Relaxed structures from a DFT study of a free-standing (0001) film of 4 cation layers cut from α (corundum, R-3c) Ga2O3; indexed on a 5.0 × 5.0 × 13.4 Å cell, bare

They can include metastable forms, forms that only their symmetry keeps from distorting, and reference structures, such as a clean host or a free molecule. Many lattices were held, and may come from another functional. Learned potentials proposed many of the starting structures, and made any amorphous part.

A film (8 Ga and 12 O atoms), relaxed in r2SCAN+rVV10:
20
Lattice="4.9907 0 0 2.4954 4.3221 0 0 0 20.9" pbc="T T F"
Ga 0.004 0.001 6.996
O 1.779 0.069 7.071
O 4.048 1.505 7.071
O 1.67 2.752 7.071
Ga 4.994 2.883 7.943
Ga 2.499 1.442 8.325
O 5.761 1.539 9.31
O 3.446 2.89 9.31
O 5.773 4.219 9.31
Ga 0.002 0.001 10.211
Ga 4.993 2.882 10.687
O 4.225 1.344 11.589
O 6.708 2.986 11.589
O 4.045 4.316 11.589
Ga 2.497 1.441 12.575
Ga 0.002 0.001 12.954
O 3.326 0.131 13.828
O 0.948 1.378 13.828
O 3.217 2.814 13.828
Ga 4.992 2.882 13.904
